Relaxed crystal structures

CsCuMo2O8 (P-3), relaxed in r2SCAN+U:
{"group": "P-3", "cell": {"a": 5.314, "c": 8.506}, "sites": [["Cs", "1b", 0, 0, 0.5], ["Cu", "1a", 0, 0, 0], ["Mo", "2d", "1/3", "2/3", 0.1925], ["O", "2d", "1/3", "2/3", 0.3956], ["O", "6g", 0.0457, 0.3186, 0.1338]]}

Ca8NbMo7O32 (P-4), relaxed in r2SCAN+U:
{"group": "P-4", "cell": {"a": 7.403, "c": 11.344}, "sites": [["Nb", "1a", 0, 0, 0], ["Mo", "1c", 0.5, 0.5, 0], ["Mo", "2g", 0, 0.5, 0.4988], ["Mo", "4h", 0.2486, 0.2485, 0.2488], ["Ca", "1b", 0, 0, 0.5], ["Ca", "1d", 0.5, 0.5, 0.5], ["Ca", "2g", 0, 0.5, -0.0029], ["Ca", "4h", 0.2476, 0.2505, 0.751], ["O", "4h", 0.2065, 0.9583, 0.0898], ["O", "4h", 0.6967, 0.4554, 0.085], ["O", "4h", 0.1964, 0.4539, 0.5838], ["O", "4h", 0.954, 0.3034, 0.4139], ["O", "4h", 0.4475, 0.208, 0.1653], ["O", "4h", 0.0516, 0.2924, 0.1626], ["O", "4h", 0.2932, 0.4447, 0.3339], ["O", "4h", 0.2052, 0.0545, 0.3362]]}

Ba8GeMo7O32 (P2), relaxed in r2SCAN+U:
{"group": "P2", "cell": {"a": 7.938, "b": 12.738, "c": 7.953, "beta": 90.43}, "sites": [["Ba", "1a", 0, 0, 0], ["Ba", "1b", 0, 0.4941, 0.5], ["Ba", "1c", 0.5, 0.5001, 0], ["Ba", "1d", 0.5, 0.0005, 0.5], ["Ba", "2e", 0.2505, 0.2503, 0.2454], ["Ba", "2e", 0.2502, 0.7488, 0.7465], ["Ge", "1a", 0, 0.4888, 0], ["Mo", "1b", 0, 0.0002, 0.5], ["Mo", "1c", 0.5, 0.9987, 0], ["Mo", "1d", 0.5, 0.4987, 0.5], ["Mo", "2e", 0.2494, 0.2489, 0.7489], ["Mo", "2e", 0.2492, 0.7502, 0.2476], ["O", "2e", 0.0551, 0.0772, 0.3232], ["O", "2e", 0.0698, 0.3245, 0.6938], ["O", "2e", 0.0702, 0.565, 0.8265], ["O", "2e", 0.0714, 0.8274, 0.1924], ["O", "2e", 0.1766, 0.9218, 0.5553], ["O", "2e", 0.1856, 0.4227, 0.0438], ["O", "2e", 0.1872, 0.6687, 0.4174], ["O", "2e", 0.1976, 0.1703, 0.9253], ["O", "2e", 0.3034, 0.1715, 0.572], ["O", "2e", 0.3064, 0.6756, 0.0699], ["O", "2e", 0.3229, 0.4211, 0.4442], ["O", "2e", 0.3237, 0.9204, 0.9441], ["O", "2e", 0.426, 0.8261, 0.3104], ["O", "2e", 0.4274, 0.3266, 0.8013], ["O", "2e", 0.4444, 0.076, 0.1765], ["O", "2e", 0.4451, 0.5774, 0.675]]}

Ba5Mo4O16(AsO4) (P-1), relaxed in r2SCAN+U:
{"group": "P-1", "cell": {"a": 10.87, "b": 10.921, "c": 10.923, "alpha": 108.5, "beta": 110.02, "gamma": 109.73}, "sites": [["Ba", "2i", 0.0504, 0.2233, 0.0734], ["Ba", "2i", 0.1494, 0.1778, 0.727], ["Ba", "2i", 0.2499, 0.6262, 0.8754], ["Ba", "2i", 0.3524, 0.5737, 0.5244], ["Ba", "2i", 0.4494, 0.0282, 0.6746], ["Mo", "2i", 0.0497, 0.7252, 0.5739], ["Mo", "2i", 0.1503, 0.6746, 0.2251], ["Mo", "2i", 0.3511, 0.0746, 0.0255], ["Mo", "2i", 0.4509, 0.5254, 0.1723], ["As", "2i", 0.2514, 0.1321, 0.362], ["O", "2i", 0.0278, 0.7462, 0.1808], ["O", "2i", 0.0346, 0.4806, 0.1496], ["O", "2i", 0.0685, 0.3147, 0.3502], ["O", "2i", 0.068, 0.3538, 0.621], ["O", "2i", 0.134, 0.0526, 0.1792], ["O", "2i", 0.1457, 0.0838, 0.4449], ["O", "2i", 0.1608, 0.9206, 0.6466], ["O", "2i", 0.1695, 0.6501, 0.6162], ["O", "2i", 0.2285, 0.8805, 0.9416], ["O", "2i", 0.2391, 0.158, 0.9861], ["O", "2i", 0.2681, 0.7162, 0.1478], ["O", "2i", 0.2686, 0.7549, 0.4207], ["O", "2i", 0.3324, 0.4903, 0.2492], ["O", "2i", 0.334, 0.4477, 0.9771], ["O", "2i", 0.349, 0.0455, 0.4112], ["O", "2i", 0.3666, 0.3152, 0.4437], ["O", "2i", 0.431, 0.2813, 0.7541], ["O", "2i", 0.434, 0.5547, 0.7851], ["O", "2i", 0.4661, 0.1467, 0.2199], ["O", "2i", 0.4701, 0.1122, 0.9487]]}

Cs2NiAlMo4O16 (P-1), relaxed in r2SCAN+U:
{"group": "P-1", "cell": {"a": 10.672, "b": 5.41, "c": 8.409, "alpha": 88.91, "beta": 90.13, "gamma": 120.18}, "sites": [["Ni", "1a", 0, 0, 0], ["Al", "1d", 0.5, 0, 0], ["Cs", "1b", 0, 0, 0.5], ["Cs", "1f", 0.5, 0, 0.5], ["Mo", "2i", 0.1644, 0.6787, 0.1925], ["Mo", "2i", 0.6692, 0.6574, 0.1949], ["O", "2i", 0.1681, 0.6807, 0.3981], ["O", "2i", 0.6663, 0.6617, 0.3998], ["O", "2i", 0.5409, 0.303, 0.1393], ["O", "2i", 0.3386, 0.7506, 0.1264], ["O", "2i", 0.6186, 0.9057, 0.1244], ["O", "2i", 0.0277, 0.3367, 0.1375], ["O", "2i", 0.8491, 0.748, 0.1386], ["O", "2i", 0.1309, 0.9607, 0.1289]]}

Cs8Mo3O12(AsO4) (P-1), relaxed in r2SCAN+U:
{"group": "P-1", "cell": {"a": 8.536, "b": 13.152, "c": 11.529, "alpha": 89.18, "beta": 89.52, "gamma": 88.51}, "sites": [["Cs", "2i", 0.6825, 0.1252, 0.4188], ["Cs", "2i", 0.6666, 0.6309, 0.4233], ["Cs", "2i", 0.1687, 0.1245, 0.0916], ["Cs", "2i", 0.1679, 0.6239, 0.0816], ["Cs", "2i", 1.0053, 0.1287, 0.7039], ["Cs", "2i", 0.9931, 0.6332, 0.7109], ["Cs", "2i", 0.4966, 0.1214, 0.7903], ["Cs", "2i", 0.4963, 0.6214, 0.7927], ["As", "2i", 0.2473, 0.1291, 0.42], ["Mo", "2i", 0.2181, 0.6266, 0.421], ["Mo", "2i", 0.7211, 0.1245, 0.0777], ["Mo", "2i", 0.7214, 0.6254, 0.0822], ["O", "2i", 0.0458, 0.1228, 0.4115], ["O", "2i", 0.2665, 0.0186, 0.3426], ["O", "2i", 0.317, 0.115, 0.5542], ["O", "2i", 0.3161, 0.2301, 0.3498], ["O", "2i", 0.0128, 0.6441, 0.4346], ["O", "2i", 0.3017, 0.614, 0.561], ["O", "2i", 0.2654, 0.5161, 0.3405], ["O", "2i", 0.2954, 0.7353, 0.3512], ["O", "2i", 0.5147, 0.125, 0.0711], ["O", "2i", 0.8014, 0.126, 0.9352], ["O", "2i", 0.7886, 0.0131, 0.1517], ["O", "2i", 0.7841, 0.2332, 0.1518], ["O", "2i", 0.5149, 0.6231, 0.0788], ["O", "2i", 0.7988, 0.6303, 0.9388], ["O", "2i", 0.7948, 0.5129, 0.151], ["O", "2i", 0.783, 0.7332, 0.1585]]}

Cs8TaMo3O16 (P-1), relaxed in r2SCAN+U:
{"group": "P-1", "cell": {"a": 8.509, "b": 13.273, "c": 11.703, "alpha": 90.18, "beta": 88.97, "gamma": 86.64}, "sites": [["Cs", "2i", 0.6496, 0.115, 0.4252], ["Cs", "2i", 0.6646, 0.6275, 0.4204], ["Cs", "2i", 0.1669, 0.1228, 0.0841], ["Cs", "2i", 0.1653, 0.6263, 0.0763], ["Cs", "2i", 0.0009, 0.1253, 0.7197], ["Cs", "2i", 1.0063, 0.6267, 0.7205], ["Cs", "2i", 0.5025, 0.114, 0.7892], ["Cs", "2i", 0.5102, 0.6183, 0.7876], ["Ta", "2i", 0.2079, 0.1414, 0.4254], ["Mo", "2i", 0.2073, 0.6404, 0.4244], ["Mo", "2i", 0.715, 0.1291, 0.0807], ["Mo", "2i", 0.7143, 0.6288, 0.0809], ["O", "2i", -0.0194, 0.1661, 0.443], ["O", "2i", 0.2371, 0.0277, 0.3368], ["O", "2i", 0.3061, 0.1188, 0.5619], ["O", "2i", 0.2965, 0.247, 0.3541], ["O", "2i", 0.0023, 0.6749, 0.4498], ["O", "2i", 0.3029, 0.6116, 0.5544], ["O", "2i", 0.226, 0.5331, 0.335], ["O", "2i", 0.3004, 0.74, 0.3569], ["O", "2i", 0.5081, 0.1309, 0.0737], ["O", "2i", 0.7996, 0.1214, 0.9409], ["O", "2i", 0.7828, 0.0215, 0.1586], ["O", "2i", 0.7762, 0.24, 0.1476], ["O", "2i", 0.5078, 0.6383, 0.0685], ["O", "2i", 0.805, 0.615, 0.9432], ["O", "2i", 0.7689, 0.5212, 0.1636], ["O", "2i", 0.7816, 0.738, 0.1472]]}

Rb8Mo3O12(AsO4) (P-1), relaxed in r2SCAN+U:
{"group": "P-1", "cell": {"a": 8.089, "b": 12.756, "c": 11.025, "alpha": 87.58, "beta": 89.46, "gamma": 88.27}, "sites": [["Rb", "2i", 0.6782, 0.1275, 0.4229], ["Rb", "2i", 0.6653, 0.6414, 0.4307], ["Rb", "2i", 0.1608, 0.1172, 0.0862], ["Rb", "2i", 0.1614, 0.6198, 0.0736], ["Rb", "2i", 0.0089, 0.1326, 0.7043], ["Rb", "2i", 0.9986, 0.6403, 0.7165], ["Rb", "2i", 0.5006, 0.1149, 0.7862], ["Rb", "2i", 0.5042, 0.613, 0.7905], ["As", "2i", 0.2443, 0.1263, 0.4182], ["Mo", "2i", 0.2161, 0.6244, 0.422], ["Mo", "2i", 0.7132, 0.1276, 0.0773], ["Mo", "2i", 0.7165, 0.6291, 0.0838], ["O", "2i", 0.0302, 0.1327, 0.4147], ["O", "2i", 0.2491, 0.0168, 0.3338], ["O", "2i", 0.3196, 0.1024, 0.5574], ["O", "2i", 0.326, 0.2308, 0.3482], ["O", "2i", 0.0058, 0.6584, 0.4495], ["O", "2i", 0.3144, 0.5899, 0.5617], ["O", "2i", 0.2363, 0.519, 0.3229], ["O", "2i", 0.3126, 0.7366, 0.3577], ["O", "2i", 0.4983, 0.1177, 0.0595], ["O", "2i", 0.8113, 0.1426, 0.933], ["O", "2i", 0.7932, 0.011, 0.1506], ["O", "2i", 0.7598, 0.2358, 0.1656], ["O", "2i", 0.5013, 0.6168, 0.0687], ["O", "2i", 0.8103, 0.6529, 0.9394], ["O", "2i", 0.8024, 0.5094, 0.1454], ["O", "2i", 0.7619, 0.7321, 0.18]]}

Cs8Mo3O12(AsO4) (P1), relaxed in r2SCAN+U:
{"group": "P1", "cell": {"a": 8.531, "b": 6.586, "c": 11.528, "alpha": 89.1, "beta": 89.45, "gamma": 88.49}, "sites": [["Cs", "1a", 0.6825, 0.25, 0.419], ["Cs", "1a", 0.3324, 0.7369, 0.5757], ["Cs", "1a", 0.1747, 0.2441, 0.0893], ["Cs", "1a", 0.8391, 0.7471, 0.9173], ["Cs", "1a", 0.0117, 0.2561, 0.7043], ["Cs", "1a", 0.0113, 0.7312, 0.2886], ["Cs", "1a", 0.503, 0.2307, 0.7888], ["Cs", "1a", 0.5084, 0.748, 0.2062], ["As", "1a", 0.2498, 0.2513, 0.4183], ["Mo", "1a", 0.7852, 0.7396, 0.5778], ["Mo", "1a", 0.727, 0.244, 0.0784], ["Mo", "1a", 0.2855, 0.743, 0.9181], ["O", "1a", 0.0487, 0.2287, 0.4123], ["O", "1a", 0.2746, 0.0331, 0.3394], ["O", "1a", 0.3231, 0.2248, 0.5515], ["O", "1a", 0.3122, 0.4569, 0.3478], ["O", "1a", 0.9889, 0.6901, 0.5634], ["O", "1a", 0.7012, 0.7683, 0.4379], ["O", "1a", 0.748, 0.9644, 0.6568], ["O", "1a", 0.7008, 0.5291, 0.6495], ["O", "1a", 0.5206, 0.2438, 0.072], ["O", "1a", 0.8078, 0.252, 0.9361], ["O", "1a", 0.7954, 0.0186, 0.1494], ["O", "1a", 0.7888, 0.4588, 0.1553], ["O", "1a", 0.492, 0.7492, 0.9236], ["O", "1a", 0.2059, 0.7388, 0.0611], ["O", "1a", 0.213, 0.9632, 0.8445], ["O", "1a", 0.2255, 0.5239, 0.845]]}

Cs8Mo3O12(AsO4) (P21), relaxed in r2SCAN+U:
{"group": "P2_1", "cell": {"a": 8.539, "b": 11.539, "c": 13.128, "beta": 88.6}, "sites": [["Cs", "2a", 0.4244, 0.419, 0.1266], ["Cs", "2a", 0.4205, 0.415, 0.6243], ["Cs", "2a", 0.0885, 0.5766, 0.372], ["Cs", "2a", 0.0732, 0.5915, 0.8751], ["Cs", "2a", 0.7561, 0.7057, 0.1221], ["Cs", "2a", 0.7427, 0.7048, 0.6316], ["Cs", "2a", 0.7626, 0.2888, 0.3781], ["Cs", "2a", 0.7508, 0.2903, 0.8701], ["As", "2a", 0.9914, 0.4223, 0.1302], ["Mo", "2a", 0.9759, 0.4167, 0.6241], ["Mo", "2a", 0.5369, 0.577, 0.3733], ["Mo", "2a", 0.5218, 0.5789, 0.8748], ["O", "2a", 0.7906, 0.4168, 0.1179], ["O", "2a", 0.0177, 0.3459, 0.0187], ["O", "2a", 0.0652, 0.556, 0.1216], ["O", "2a", 0.0529, 0.3497, 0.2312], ["O", "2a", 0.769, 0.4135, 0.6247], ["O", "2a", 0.045, 0.5618, 0.6222], ["O", "2a", 0.0499, 0.3458, 0.5134], ["O", "2a", 0.0452, 0.347, 0.7345], ["O", "2a", 0.7432, 0.5673, 0.3661], ["O", "2a", 0.4552, 0.4356, 0.3754], ["O", "2a", 0.4749, 0.6513, 0.4852], ["O", "2a", 0.47, 0.6506, 0.2641], ["O", "2a", 0.7277, 0.5737, 0.8609], ["O", "2a", 0.4447, 0.4361, 0.882], ["O", "2a", 0.4699, 0.654, 0.9883], ["O", "2a", 0.4433, 0.6503, 0.768]]}

Cs8Mo3O12(AsO4) (P-1), no spin, relaxed in r2SCAN+U:
{"group": "P-1", "cell": {"a": 8.511, "b": 13.081, "c": 11.652, "alpha": 90.17, "beta": 89.37, "gamma": 91.54}, "sites": [["Cs", "2i", 0.6426, 0.124, 0.4219], ["Cs", "2i", 0.6931, 0.6404, 0.4167], ["Cs", "2i", 0.1758, 0.1206, 0.1087], ["Cs", "2i", 0.1632, 0.6262, 0.0783], ["Cs", "2i", 0.9832, 0.1391, 0.7188], ["Cs", "2i", 0.9973, 0.6132, 0.7076], ["Cs", "2i", 0.48, 0.1181, 0.7905], ["Cs", "2i", 0.4926, 0.6341, 0.7885], ["As", "2i", 0.2021, 0.0968, 0.4376], ["Mo", "2i", 0.244, 0.6211, 0.4199], ["Mo", "2i", 0.7316, 0.125, 0.0825], ["Mo", "2i", 0.7136, 0.624, 0.0723], ["O", "2i", 0.9965, 0.0482, 0.4667], ["O", "2i", 0.2877, 0.0056, 0.3607], ["O", "2i", 0.2865, 0.1148, 0.5652], ["O", "2i", 0.1651, 0.2034, 0.367], ["O", "2i", 0.0372, 0.6189, 0.4063], ["O", "2i", 0.2983, 0.6329, 0.5661], ["O", "2i", 0.3175, 0.5056, 0.3636], ["O", "2i", 0.3245, 0.7279, 0.3451], ["O", "2i", 0.527, 0.1168, 0.1112], ["O", "2i", 0.7711, 0.1301, 0.9329], ["O", "2i", 0.8222, 0.0164, 0.1397], ["O", "2i", 0.81, 0.2381, 0.146], ["O", "2i", 0.5073, 0.6278, 0.0631], ["O", "2i", 0.7961, 0.6218, 0.9316], ["O", "2i", 0.7716, 0.5132, 0.1464], ["O", "2i", 0.7858, 0.7341, 0.1454]]}

Cs8Mo3O12(AsO4) (P-1), relaxed in r2SCAN+U:
{"group": "P-1", "cell": {"a": 8.511, "b": 13.084, "c": 11.651, "alpha": 90.16, "beta": 89.38, "gamma": 91.53}, "sites": [["Cs", "2i", 0.6428, 0.1241, 0.4219], ["Cs", "2i", 0.6932, 0.6405, 0.4168], ["Cs", "2i", 0.1758, 0.1207, 0.1086], ["Cs", "2i", 0.1631, 0.6261, 0.0785], ["Cs", "2i", 0.9833, 0.139, 0.7188], ["Cs", "2i", 0.9971, 0.6132, 0.7076], ["Cs", "2i", 0.4802, 0.1179, 0.7905], ["Cs", "2i", 0.4922, 0.6336, 0.7886], ["As", "2i", 0.2022, 0.0968, 0.4375], ["Mo", "2i", 0.244, 0.6211, 0.4199], ["Mo", "2i", 0.7316, 0.1253, 0.0825], ["Mo", "2i", 0.7137, 0.6242, 0.0723], ["O", "2i", 0.9966, 0.0481, 0.4667], ["O", "2i", 0.2879, 0.0057, 0.3606], ["O", "2i", 0.2867, 0.1148, 0.565], ["O", "2i", 0.1647, 0.2033, 0.3669], ["O", "2i", 0.0373, 0.619, 0.4062], ["O", "2i", 0.2982, 0.6329, 0.5661], ["O", "2i", 0.3175, 0.5057, 0.3635], ["O", "2i", 0.3246, 0.728, 0.3452], ["O", "2i", 0.527, 0.1171, 0.111], ["O", "2i", 0.7714, 0.1304, 0.9329], ["O", "2i", 0.8221, 0.0167, 0.1399], ["O", "2i", 0.8098, 0.2384, 0.146], ["O", "2i", 0.5073, 0.6273, 0.0634], ["O", "2i", 0.7959, 0.6223, 0.9316], ["O", "2i", 0.7726, 0.5134, 0.1462], ["O", "2i", 0.7854, 0.7343, 0.1456]]}
